Relaxed crystal structures

SrBiBS4 (C2/m), relaxed in r2SCAN+rVV10:
{"group": "C2/m", "cell": {"a": 14.282, "b": 6.168, "c": 7.495, "beta": 102.06}, "sites": [["Sr", "4i", 0.1836, 0, 0.1862], ["Bi", "4i", 0.4602, 0, 0.2416], ["B", "4i", 0.1058, 0, 0.6534], ["S", "4i", 0.0344, 0, 0.8241], ["S", "4i", 0.3382, 0, 0.943], ["S", "8j", 0.141, 0.2516, 0.5663]]}

SrCdBiH (P4/nmm), relaxed in r2SCAN+rVV10:
{"group": "P4/nmm", "origin": 2, "cell": {"a": 4.557, "c": 9.141}, "sites": [["Sr", "2c", 0.25, 0.25, 0.3722], ["Cd", "2a", 0.75, 0.25, 0], ["Bi", "2c", 0.25, 0.25, 0.7872], ["H", "2b", 0.75, 0.25, 0.5]]}

Sr2Bi2O2S3 (C2/m), relaxed in r2SCAN+rVV10:
{"group": "C2/m", "cell": {"a": 13.048, "b": 3.964, "c": 9.41, "beta": 123.88}, "sites": [["Sr", "4i", 0.098, 0, 0.3925], ["Bi", "4i", 0.3081, 0, 0.8667], ["O", "4i", 0.3133, 0, 0.651], ["S", "2a", 0, 0, 0], ["S", "4i", 0.3714, 0, 0.2862]]}
